Relaxed structures from a DFT study of F on O's site in amorphous In-Ga-Zn oxide (In:Ga:Zn = 2:1:3)

They can include metastable forms and reference structures, such as a clean host or a free molecule. Learned potentials proposed many of the starting structures, and made any amorphous part.

A periodic cell (FGa12In24O89Zn36, charge +1), relaxed in r2SCAN:
162
Lattice="12.6884 0 0 0 12.6884 0 0 0 12.6884" pbc="T T T"
O 4.379 5.519 0.02
Ga 6.192 5.994 0.066
Zn 8.874 10.343 0.116
O 1.418 1.806 0.291
In 6.06 2.383 0.561
Ga 1.194 3.611 0.576
O 12.23 12.19 0.566
O 6.979 0.298 0.666
O 2.117 9.466 0.72
O 4.148 11.963 0.701
O 12.059 3.839 0.784
Zn 8.342 4.173 0.938
O 5.632 7.831 0.924
O 11.966 9.564 0.925
Zn 11.037 5.478 1.023
O 8.828 8.444 1.003
In 0.648 7.958 1.36
Zn 3.889 8.408 1.426
In 8.82 0.962 1.553
Ga 3.478 5.471 1.616
In 5.986 11.303 1.625
O 9.499 11.568 1.552
O 4.393 2.462 1.731
O 7.203 5.851 1.679
O 10.881 1.473 1.76
Zn 2.876 10.919 1.923
Ga 11.278 11.128 1.86
In 0.457 0.833 1.963
O 2.209 4.222 1.979
O 2.585 7.067 1.99
Zn 7.161 8.42 2.044
Zn 10.433 8.422 2.026
Zn 3.814 0.723 2.062
O 7.45 2.635 2.125
O 9.741 4.453 2.21
O 11.64 6.875 2.168
O 4.354 9.853 2.625
O 2.231 12.565 2.793
O 7.197 10.184 2.907
In 11.132 3.132 2.976
O 4.616 5.226 3.102
Ga 6.327 5.865 3.286
O 10.643 9.887 3.287
O 12.253 11.987 3.311
O 5.34 12.646 3.275
O 0.355 2.429 3.379
Zn 6.621 1.473 3.454
Zn 4.254 3.304 3.46
O 0.638 8.313 3.595
O 8.276 0.444 3.664
Zn 1.446 4.01 3.744
Zn 9.157 5.16 3.845
In 8.87 11.064 3.813
O 6.525 7.652 3.923
Zn 2.292 7.235 4.022
F 9.617 7.224 4.076
Zn 5.025 8.959 4.222
In 11.957 6.755 4.345
In 12.603 10.123 4.369
O 11.004 4.821 4.465
O 1.159 5.724 4.521
O 7.457 5.226 4.64
O 5.625 2.566 4.698
Zn 11.624 0.531 4.788
O 2.742 2.943 4.834
Zn 2.174 12.433 4.806
O 10.566 2.23 4.945
O 1.815 10.57 5.106
O 3.712 7.698 5.21
In 5.365 11.998 5.256
Zn 8.91 1.083 5.449
In 8.035 7.841 5.382
O 10.094 12.148 5.393
O 8.399 9.851 5.638
Zn 6.872 3.727 5.702
O 0.63 0.654 5.828
O 4.97 10.071 5.808
Ga 11.139 3.701 5.947
O 11.477 9.36 5.933
O 3.67 0.304 5.993
Ga 1.373 2.34 6.029
In 4.281 2.436 6.327
O 0.192 3.639 6.532
Zn 0.905 5.639 6.531
O 11.941 6.646 6.457
In 2.991 9.604 6.522
Zn 10.133 10.573 6.527
O 7.959 2.357 6.62
O 6.955 12.292 6.554
O 5.22 4.351 6.761
In 4.225 6.483 6.85
O 8.602 7.087 7.16
O 1.413 8.241 7.247
Zn 7.499 10.592 7.297
O 10.318 4.375 7.426
O 2.543 5.443 7.427
Ga 12.442 8.994 7.443
O 2.511 2.278 7.506
Zn 12.555 12.674 7.609
Zn 6.882 1.044 7.865
O 11.127 1.243 8.035
Zn 8.743 3.487 8.025
In 10.528 6.474 8.008
O 0.099 10.759 7.961
O 3.849 8.28 8.089
O 5.055 1.576 8.158
O 9.337 11.144 8.207
In 3.221 0.338 8.313
O 3.195 10.924 8.3
O 5.72 6.373 8.362
Zn 2.348 3.944 8.639
Ga 5.615 4.562 8.594
Zn 9.609 0.363 8.703
O 6.882 9.373 8.688
O 11.436 8.241 8.794
In 7.419 7.345 8.94
Ga 2.222 7.801 8.885
O 1.175 0.148 9.086
O 7.171 3.836 9.101
In 11.71 2.935 9.198
In 4.888 9.916 9.178
O 7.967 0.888 9.495
Ga 1.073 10.987 9.58
O 0.989 3.156 9.739
O 4.168 4.093 9.682
O 9.186 6.567 9.746
O 9.73 3.293 9.823
O 11.85 5.262 9.8
Zn 9.514 10.37 9.884
Zn 4.769 2.24 10.041
O 2.101 6.363 9.992
O 1.386 9.068 10.017
O 5.363 11.69 10.24
O 3.307 1.075 10.438
Zn 10.086 5.01 10.614
In 7.914 2.777 10.79
In 11.93 8.721 10.778
O 12.158 10.831 10.754
In 1.276 1.39 10.869
Ga 0.561 5.777 10.893
O 4.361 8.861 10.907
O 11.796 1.467 11.046
Zn 3.393 5.273 11.069
O 9.859 9.089 11.216
In 7.092 12.345 11.23
O 6.117 1.709 11.277
O 6.89 7.132 11.327
O 2.079 11.347 11.255
O 9.232 11.77 11.294
Zn 2.708 9.446 11.505
Zn 3.9 12.186 11.475
Zn 11.102 12.378 11.499
In 8.905 7.364 11.85
Zn 5.959 8.852 11.927
O 1.683 4.777 11.966
O 12.648 7.187 12.023
O 6.861 4.206 12.264
O 9.661 5.535 12.385
O 9.058 2.368 12.53
O 6.915 10.424 12.46
Zn 0.63 10.796 12.515
Zn 11.007 2.38 12.591

A periodic cell (FGa12In24O89Zn36, charge +1), relaxed in HSE06:
162
Lattice="12.6884 0 0 0 12.6884 0 0 0 12.6884" pbc="T T T"
O 4.389 5.52 0.02
Ga 6.199 5.995 0.059
Zn 8.861 10.35 0.142
O 1.425 1.801 0.309
In 6.072 2.386 0.553
Ga 1.204 3.604 0.585
O 12.247 12.19 0.597
O 6.986 0.292 0.669
O 2.112 9.453 0.719
O 4.168 11.94 0.713
O 12.075 3.842 0.802
Zn 8.343 4.172 0.925
O 5.633 7.825 0.906
Zn 11.024 5.476 1.002
O 8.844 8.444 0.977
O 11.975 9.573 0.973
In 0.648 7.96 1.361
Zn 3.889 8.391 1.417
In 8.815 0.97 1.551
Ga 3.481 5.466 1.606
In 6.002 11.296 1.629
O 9.518 11.586 1.554
O 4.434 2.427 1.75
O 7.207 5.862 1.667
O 10.866 1.473 1.777
Zn 2.897 10.902 1.929
Ga 11.285 11.142 1.89
In 0.476 0.824 1.978
O 2.238 4.199 1.98
O 2.579 7.054 1.982
Zn 7.168 8.412 2.016
Zn 10.445 8.445 2.018
Zn 3.837 0.692 2.076
O 7.452 2.623 2.108
O 11.642 6.879 2.149
O 9.747 4.445 2.191
O 4.359 9.822 2.621
O 2.237 12.55 2.797
O 7.236 10.181 2.871
In 11.132 3.132 2.973
O 4.625 5.226 3.082
Ga 6.335 5.856 3.274
O 10.632 9.903 3.303
O 12.269 11.98 3.332
O 5.353 12.609 3.294
Zn 6.6 1.466 3.436
O 0.345 2.42 3.365
Zn 4.254 3.311 3.457
O 0.634 8.309 3.59
O 8.271 0.455 3.654
Zn 1.451 3.994 3.736
Zn 9.161 5.168 3.826
In 8.869 11.093 3.803
O 6.528 7.645 3.909
Zn 2.295 7.222 4.017
F 9.595 7.228 4.067
Zn 5.001 8.926 4.224
In 11.979 6.731 4.304
O 11.018 4.822 4.423
In 12.6 10.107 4.373
O 1.164 5.713 4.51
O 7.45 5.182 4.601
O 5.604 2.547 4.699
Zn 11.627 0.551 4.788
O 2.728 2.94 4.846
Zn 2.152 12.42 4.819
O 10.571 2.261 4.946
O 1.793 10.56 5.139
O 3.71 7.663 5.225
In 8.026 7.918 5.329
In 5.341 11.99 5.276
Zn 8.918 1.122 5.42
O 10.087 12.183 5.385
O 8.39 9.903 5.618
Zn 6.847 3.717 5.693
O 0.619 0.668 5.845
O 4.945 10.062 5.78
Ga 11.123 3.746 5.943
O 3.658 0.306 5.988
Ga 1.359 2.352 6.044
O 11.485 9.41 5.958
In 4.265 2.421 6.322
O 11.929 6.664 6.401
O 0.172 3.656 6.517
Zn 0.889 5.637 6.521
In 2.998 9.604 6.533
Zn 10.125 10.614 6.515
O 7.949 2.352 6.617
O 6.897 12.281 6.586
O 5.193 4.332 6.765
In 4.199 6.473 6.874
O 8.552 7.19 7.114
O 10.19 4.499 7.302
O 1.415 8.265 7.258
Zn 7.503 10.603 7.31
O 2.503 2.27 7.505
O 2.513 5.459 7.46
Ga 12.454 9.026 7.452
Zn 12.575 0.01 7.635
Zn 6.873 1.053 7.87
In 10.452 6.546 7.886
Zn 8.746 3.494 8.012
O 0.073 10.776 8.011
O 11.146 1.254 8.105
O 3.843 8.273 8.099
O 5.036 1.575 8.154
O 9.334 11.146 8.214
In 3.224 0.337 8.322
O 5.726 6.351 8.338
O 3.261 10.94 8.265
Zn 2.35 3.925 8.648
Ga 5.612 4.544 8.587
Zn 9.607 0.362 8.711
O 6.862 9.372 8.688
O 11.464 8.198 8.769
In 7.393 7.359 8.911
Ga 2.216 7.801 8.888
O 1.198 0.135 9.115
O 7.161 3.813 9.098
In 4.89 9.928 9.183
In 11.736 2.873 9.346
O 7.967 0.89 9.504
Ga 1.032 10.994 9.627
O 4.174 4.087 9.685
O 9.172 6.591 9.673
O 1.03 3.094 9.771
O 9.733 3.307 9.789
O 11.896 5.169 9.864
Zn 9.512 10.379 9.898
Zn 4.778 2.228 10.046
O 2.103 6.388 10.024
O 1.377 9.078 10.011
O 5.391 11.678 10.263
O 3.33 1.049 10.448
Zn 10.086 5.057 10.541
In 11.929 8.694 10.743
In 7.927 2.777 10.78
O 12.146 10.804 10.794
In 1.319 1.355 10.908
Ga 0.576 5.774 10.923
O 4.36 8.897 10.908
O 11.821 1.448 11.099
Zn 3.4 5.271 11.069
O 9.878 9.058 11.183
In 7.099 12.352 11.244
O 6.137 1.717 11.285
O 6.9 7.132 11.319
O 2.066 11.348 11.277
O 9.23 11.762 11.306
Zn 2.69 9.436 11.499
Zn 3.916 12.157 11.483
Zn 11.102 12.361 11.552
In 8.902 7.37 11.828
Zn 5.961 8.851 11.919
O 1.699 4.779 11.99
O 12.662 7.208 12.018
O 6.865 4.205 12.263
O 9.675 5.556 12.337
O 9.064 2.362 12.512
O 6.915 10.425 12.468
Zn 0.62 10.773 12.543
Zn 11.013 2.382 12.63

A periodic cell (FGa12In24O89Zn36, charge -1), relaxed in r2SCAN:
162
Lattice="12.6884 0 0 0 12.6884 0 0 0 12.6884" pbc="T T T"
Ga 6.179 6.018 0.035
Zn 8.787 10.326 0.183
O 1.393 1.806 0.251
Ga 1.148 3.628 0.513
O 12.068 12.209 0.549
In 6.068 2.424 0.568
O 4.098 12.049 0.648
O 6.955 0.344 0.71
O 12.011 3.782 0.692
O 2.145 9.444 0.652
O 5.612 7.822 0.89
O 12.079 9.649 0.932
Zn 8.35 4.207 0.972
Zn 11.039 5.494 1.028
O 8.741 8.544 0.976
In 0.578 7.971 1.334
Zn 3.871 8.435 1.34
In 8.817 0.975 1.573
Ga 3.459 5.491 1.574
O 7.192 5.8 1.617
In 5.907 11.344 1.611
O 9.442 11.571 1.617
O 4.398 2.497 1.723
O 10.849 1.508 1.807
Zn 2.81 10.958 1.799
In 0.37 0.836 1.906
O 2.201 4.219 1.897
Ga 11.189 10.994 1.882
Zn 3.758 0.778 2.03
O 2.597 7.091 1.955
O 7.47 2.659 2.13
O 12.173 6.419 2.142
Zn 7.212 8.477 2.074
O 9.737 4.514 2.272
O 4.305 9.931 2.518
O 2.184 12.587 2.736
O 7.095 10.292 2.948
In 11.14 3.186 2.975
O 4.603 5.23 3.051
Ga 6.314 5.891 3.214
O 5.312 0.039 3.258
O 0.366 2.463 3.328
O 12.219 11.991 3.267
Zn 6.63 1.508 3.455
Zn 4.304 3.334 3.453
O 10.575 9.949 3.478
O 0.615 8.348 3.6
O 8.3 0.504 3.737
Zn 1.492 4.027 3.672
O 6.435 7.678 3.717
In 8.787 11.132 3.817
Zn 9.174 5.25 3.922
Zn 2.316 7.281 3.947
F 9.873 7.162 4.132
Zn 4.983 9 4.083
In 12.08 6.637 4.221
In 12.649 10.169 4.322
O 11.027 4.797 4.53
O 1.289 5.712 4.547
O 7.424 5.262 4.604
Zn 11.62 0.521 4.73
O 5.675 2.624 4.702
Zn 2.229 12.487 4.75
O 2.795 2.971 4.797
O 10.615 2.214 4.964
Zn 9.893 8.859 5.047
O 3.632 7.863 5.155
O 1.788 10.664 5.152
In 5.43 12.026 5.223
Zn 8.959 1.089 5.529
O 10.131 12.143 5.522
O 8.22 9.59 5.555
Zn 6.923 3.779 5.726
O 5.044 10.094 5.699
O 0.658 0.726 5.767
In 7.066 7.695 5.845
O 3.726 0.351 5.932
Ga 1.437 2.401 5.984
Ga 11.213 3.659 5.974
O 11.466 9.45 5.958
In 4.347 2.479 6.329
O 12.049 6.795 6.446
In 3.081 9.631 6.442
O 0.276 3.704 6.529
Zn 1.069 5.75 6.526
O 7.038 12.283 6.528
O 8 2.386 6.646
O 5.332 4.337 6.844
In 4.488 6.617 6.81
Zn 10.768 11.024 6.987
O 8.627 7.11 7.194
O 1.527 8.291 7.235
Zn 7.767 10.593 7.196
Ga 12.472 8.741 7.336
O 10.389 4.348 7.449
O 2.721 5.543 7.426
Zn 12.662 0.14 7.542
O 2.562 2.295 7.468
Zn 6.936 1.026 7.864
O 12.587 10.758 7.881
O 11.157 1.278 8.044
In 10.506 6.444 7.985
O 5.106 1.559 8.14
Zn 8.78 3.497 8.062
O 3.965 8.362 8.079
O 3.372 10.958 8.165
In 3.286 0.332 8.26
O 9.365 11.221 8.277
Zn 2.39 3.981 8.588
Ga 5.627 4.58 8.68
O 5.673 6.388 8.698
Zn 9.663 0.424 8.832
O 11.492 8.157 8.758
Ga 2.35 7.875 8.876
O 7.15 9.471 8.876
O 1.222 0.084 8.998
In 7.476 7.293 9.049
O 7.209 3.851 9.126
In 5.013 9.97 9.149
In 11.75 2.983 9.218
O 7.981 0.93 9.524
Ga 0.918 10.991 9.542
O 1.052 3.082 9.676
O 4.151 4.046 9.701
O 11.898 5.226 9.799
O 9.265 6.536 9.798
O 9.766 3.294 9.856
O 1.406 9.165 9.922
Zn 8.946 10.265 9.883
Zn 4.778 2.213 10.025
O 2.133 6.456 9.996
O 5.368 11.765 10.194
O 3.299 1.061 10.374
Zn 10.137 5.019 10.655
In 11.792 8.775 10.716
O 12.101 10.849 10.726
In 1.272 1.315 10.844
In 7.92 2.807 10.811
Ga 0.568 5.88 10.868
O 4.363 8.995 10.884
O 11.783 1.399 10.994
Zn 3.382 5.278 11.036
O 9.754 9.065 11.115
O 6.106 1.725 11.29
O 6.928 7.15 11.333
O 1.969 11.457 11.261
O 9.12 11.721 11.32
In 7.048 12.398 11.28
Zn 2.67 9.538 11.443
Zn 3.872 12.186 11.424
Zn 10.985 12.33 11.49
O 1.649 4.814 11.917
O 12.598 7.282 11.931
Zn 5.956 8.853 11.933
In 8.928 7.377 11.994
O 6.878 4.202 12.24
O 9.661 5.504 12.424
O 9.057 2.323 12.527
O 6.811 10.496 12.457
Zn 0.555 10.847 12.513
Zn 10.999 2.327 12.552
O 4.378 5.497 12.669

A periodic cell (FGa12In24O89Zn36, charge -1), relaxed in HSE06:
162
Lattice="12.6884 0 0 0 12.6884 0 0 0 12.6884" pbc="T T T"
Ga 6.208 6.014 0.077
O 1.348 1.776 0.235
Zn 8.624 10.546 0.386
Ga 1.141 3.599 0.541
In 6.092 2.406 0.601
O 2.161 9.383 0.623
O 12.049 12.161 0.572
O 12.003 3.745 0.668
O 4.066 12.058 0.678
O 6.97 0.344 0.754
O 5.648 7.843 0.932
Zn 11.078 5.476 0.953
Zn 8.346 4.197 1.072
O 12.092 9.632 1.059
O 8.755 8.788 1.16
In 0.623 7.958 1.319
Zn 3.884 8.435 1.356
Ga 3.493 5.465 1.586
O 7.282 5.91 1.608
In 8.81 1.008 1.663
In 5.851 11.4 1.7
O 9.453 11.656 1.745
O 10.835 1.526 1.831
O 4.452 2.462 1.776
Zn 2.798 10.93 1.786
In 0.331 0.815 1.905
O 2.272 4.158 1.876
Zn 3.7 0.788 2.046
O 12.398 6.27 2.015
O 2.671 7.066 1.974
Ga 11.17 10.98 1.957
O 7.46 2.664 2.177
Zn 7.15 8.572 2.174
O 9.767 4.626 2.268
O 4.299 9.922 2.547
O 2.149 12.564 2.736
In 11.129 3.236 2.941
O 4.692 5.205 3.01
O 7.076 10.374 3.022
Ga 6.382 5.898 3.212
O 5.263 0.054 3.336
O 0.351 2.472 3.269
O 12.228 11.979 3.305
Zn 6.605 1.502 3.499
Zn 4.348 3.339 3.489
F 10.206 7.253 3.484
O 10.547 9.991 3.549
Zn 1.533 3.971 3.643
O 0.68 8.335 3.554
O 8.271 0.524 3.816
O 6.471 7.672 3.801
Zn 9.288 5.522 4.026
Zn 2.403 7.286 3.953
In 8.787 11.148 3.963
In 12.213 6.574 4.085
Zn 5.016 9.025 4.133
In 12.641 10.114 4.315
O 11.095 4.798 4.497
O 7.465 5.159 4.509
O 1.426 5.677 4.492
Zn 11.617 0.516 4.741
O 5.669 2.606 4.776
O 2.82 2.942 4.812
Zn 2.184 12.455 4.76
O 10.643 2.229 4.931
Zn 9.923 8.637 4.983
O 3.716 7.822 5.206
O 1.767 10.632 5.168
In 5.388 12.074 5.311
Zn 8.984 1.195 5.554
O 8.299 9.67 5.619
O 10.113 12.213 5.587
Zn 6.921 3.798 5.725
O 5.006 10.139 5.712
O 0.645 0.727 5.811
Ga 11.279 3.647 5.93
O 9.219 7.005 5.897
In 7.219 7.691 5.877
O 11.46 9.451 5.942
O 3.662 0.369 5.978
Ga 1.468 2.372 5.998
O 12.171 6.761 6.253
In 4.342 2.483 6.373
O 0.346 3.727 6.448
Zn 1.136 5.718 6.441
In 3.084 9.64 6.463
O 6.956 12.324 6.638
O 8.017 2.462 6.707
O 5.279 4.406 6.858
In 4.585 6.674 6.865
Zn 10.666 10.958 6.953
O 1.525 8.33 7.169
Zn 7.744 10.647 7.232
Ga 12.507 8.86 7.332
O 10.48 4.306 7.425
O 2.563 2.344 7.504
In 10.491 6.477 7.491
Zn 12.611 0.162 7.598
O 2.673 5.759 7.592
Zn 6.945 1.129 7.936
O 12.519 10.767 7.919
O 11.132 1.325 8.095
Zn 8.758 3.69 8.112
O 3.957 8.357 8.09
O 5.071 1.564 8.175
O 3.398 10.98 8.159
In 3.246 0.339 8.289
O 9.35 11.197 8.341
Zn 2.348 4.016 8.629
O 11.431 8.067 8.574
Ga 5.579 4.552 8.709
Ga 2.327 7.66 8.732
Zn 9.656 0.413 8.839
O 5.638 6.357 8.805
O 7.095 9.44 8.934
O 1.191 0.039 9.038
O 8.981 6.22 8.952
O 7.093 3.7 9.137
In 11.652 3.081 9.245
In 4.954 9.981 9.185
In 7.33 7.362 9.326
O 7.997 0.904 9.612
O 0.964 3.077 9.644
Ga 0.872 10.935 9.578
O 4.101 4.024 9.723
O 1.337 9.067 9.8
O 9.704 3.447 9.902
O 11.898 5.25 9.877
Zn 8.963 10.204 9.948
Zn 4.733 2.182 10.077
O 2.14 6.488 10.118
O 5.336 11.748 10.26
O 3.232 1.037 10.403
Zn 10.023 5.355 10.397
In 11.763 8.63 10.537
In 1.194 1.351 10.819
In 7.931 2.816 10.85
O 9.669 8.646 10.809
O 12.031 10.707 10.751
Ga 0.566 5.863 10.937
O 4.36 8.978 10.908
O 11.713 1.339 11.005
Zn 3.382 5.275 11.075
O 1.933 11.303 11.245
O 6.098 1.74 11.331
In 7.011 12.409 11.31
O 7.038 7.184 11.441
Zn 2.567 9.347 11.354
O 9.087 11.589 11.395
Zn 3.781 12.131 11.447
Zn 10.976 12.252 11.535
O 1.653 4.766 11.937
O 12.613 7.328 11.915
Zn 5.899 8.906 12.006
O 6.909 4.212 12.312
O 9.749 5.681 12.264
In 8.941 7.508 12.372
Zn 10.967 2.307 12.549
O 6.72 10.544 12.545
Zn 0.495 10.753 12.52
O 9.025 2.32 12.575
O 4.414 5.524 12.68

A periodic cell (Ga12In24O90Zn36), relaxed in r2SCAN:
162
Lattice="12.6884 0 0 0 12.6884 0 0 0 12.6884" pbc="T T T"
O 1.367 1.77 0.175
Zn 8.694 10.446 0.318
Ga 1.164 3.598 0.41
In 6.066 2.373 0.549
O 12.049 12.182 0.512
O 12.024 3.778 0.612
O 6.989 0.305 0.716
O 2.166 9.411 0.66
O 4.097 12.023 0.652
Zn 8.355 4.152 0.902
Zn 11.071 5.477 0.883
O 5.62 7.814 0.874
O 12.084 9.619 0.917
O 8.769 8.709 1.178
In 0.591 7.945 1.348
Zn 3.872 8.41 1.344
Ga 3.456 5.462 1.476
O 7.267 5.849 1.502
In 8.816 0.998 1.612
O 10.861 1.505 1.748
O 4.385 2.477 1.683
In 5.891 11.362 1.667
O 9.459 11.616 1.693
O 2.189 4.206 1.802
Zn 2.826 10.919 1.802
In 0.384 0.808 1.854
O 2.613 7.05 1.945
Ga 11.209 10.988 1.856
Zn 3.738 0.771 2.012
O 7.443 2.67 2.12
O 11.989 6.522 2.121
Zn 7.086 8.576 2.072
O 9.756 4.527 2.152
O 4.323 9.889 2.548
O 2.19 12.555 2.711
In 11.175 3.192 2.88
O 4.64 5.18 2.917
O 7.087 10.329 3.048
Ga 6.337 5.833 3.083
O 12.268 11.969 3.226
O 5.295 0.053 3.274
O 0.389 2.42 3.26
Zn 4.325 3.31 3.418
O 10.654 9.969 3.426
Zn 6.626 1.519 3.473
Zn 1.527 3.961 3.594
O 0.692 8.294 3.594
O 6.388 7.621 3.679
O 8.281 0.518 3.752
Zn 9.256 5.352 3.78
In 8.833 11.14 3.878
Zn 2.405 7.22 3.964
Zn 4.982 8.96 4.133
In 12.09 6.588 4.207
In 0.089 10.157 4.258
O 11.101 4.714 4.424
O 1.328 5.66 4.435
O 7.429 5.237 4.491
Zn 11.634 0.474 4.675
O 5.678 2.652 4.703
O 2.826 2.915 4.744
O 9.593 7.003 4.735
Zn 2.292 12.45 4.716
Zn 10.156 8.773 4.814
O 10.634 2.153 4.871
O 1.918 10.606 5.091
O 3.75 7.71 5.228
In 5.473 12.001 5.229
In 7.648 7.559 5.355
Zn 8.978 1.136 5.518
O 10.119 12.134 5.486
O 8.455 9.553 5.591
O 0.671 0.64 5.725
Zn 6.924 3.818 5.705
O 5.105 10.064 5.715
O 3.757 0.323 5.914
Ga 1.466 2.31 5.907
Ga 11.267 3.572 5.869
O 11.592 9.467 5.897
In 4.354 2.469 6.322
O 0.332 3.641 6.394
Zn 1.169 5.607 6.404
O 12.192 6.683 6.372
In 3.155 9.577 6.435
O 8.015 2.437 6.637
O 7.068 12.245 6.551
O 5.33 4.361 6.859
Zn 10.683 10.935 6.904
In 4.506 6.526 6.966
O 6.583 7.079 6.967
O 1.568 8.317 7.219
Zn 7.739 10.509 7.182
O 2.549 2.223 7.426
O 10.507 4.193 7.403
O 2.727 5.417 7.414
Ga 12.552 8.881 7.356
Zn 12.64 0.097 7.503
Zn 6.974 1.06 7.848
O 12.558 10.757 7.897
O 11.098 1.174 7.999
Zn 8.736 3.695 8.038
In 10.928 6.247 7.964
O 5.115 1.515 8.112
O 4.002 8.321 8.091
O 3.396 10.923 8.14
In 3.273 0.289 8.217
O 9.363 11.076 8.284
Zn 2.314 3.875 8.571
Ga 5.522 4.441 8.734
O 11.534 8.132 8.677
Zn 9.631 0.276 8.774
O 9.012 6.185 8.884
Ga 2.356 7.892 8.868
O 7.129 9.4 8.904
O 1.194 0.045 8.973
In 7.164 7.202 9.045
O 7.114 3.691 9.091
In 5.016 9.967 9.143
In 11.604 2.883 9.188
O 5.334 6.195 9.15
O 7.999 0.835 9.541
O 0.901 3.046 9.609
Ga 0.877 10.976 9.567
O 4.028 3.852 9.69
O 9.701 3.388 9.848
O 11.824 5.331 9.763
O 2.106 6.451 9.933
O 1.389 9.149 9.912
Zn 8.92 10.085 9.888
Zn 4.77 2.083 10.028
O 5.352 11.725 10.229
O 3.253 0.982 10.339
Zn 9.899 5.247 10.417
In 11.787 8.681 10.686
O 12.045 10.762 10.721
In 1.221 1.296 10.778
In 7.92 2.727 10.773
Ga 0.572 5.857 10.834
O 11.704 1.334 10.948
Zn 3.445 5.321 10.881
O 9.715 8.675 10.902
O 4.339 8.96 10.858
O 6.111 1.653 11.288
O 7.013 7.143 11.332
O 1.929 11.414 11.261
O 9.101 11.531 11.342
In 7.047 12.334 11.281
Zn 2.651 9.503 11.444
Zn 3.833 12.151 11.434
Zn 10.946 12.258 11.468
O 1.678 4.755 11.797
O 12.633 7.239 11.94
Zn 5.908 8.841 11.918
O 6.866 4.16 12.2
O 9.672 5.591 12.252
In 8.863 7.452 12.324
O 9.037 2.317 12.52
Zn 10.985 2.302 12.507
O 6.759 10.457 12.523
Zn 0.53 10.8 12.498
O 4.373 5.528 12.57
Ga 6.183 5.959 12.632
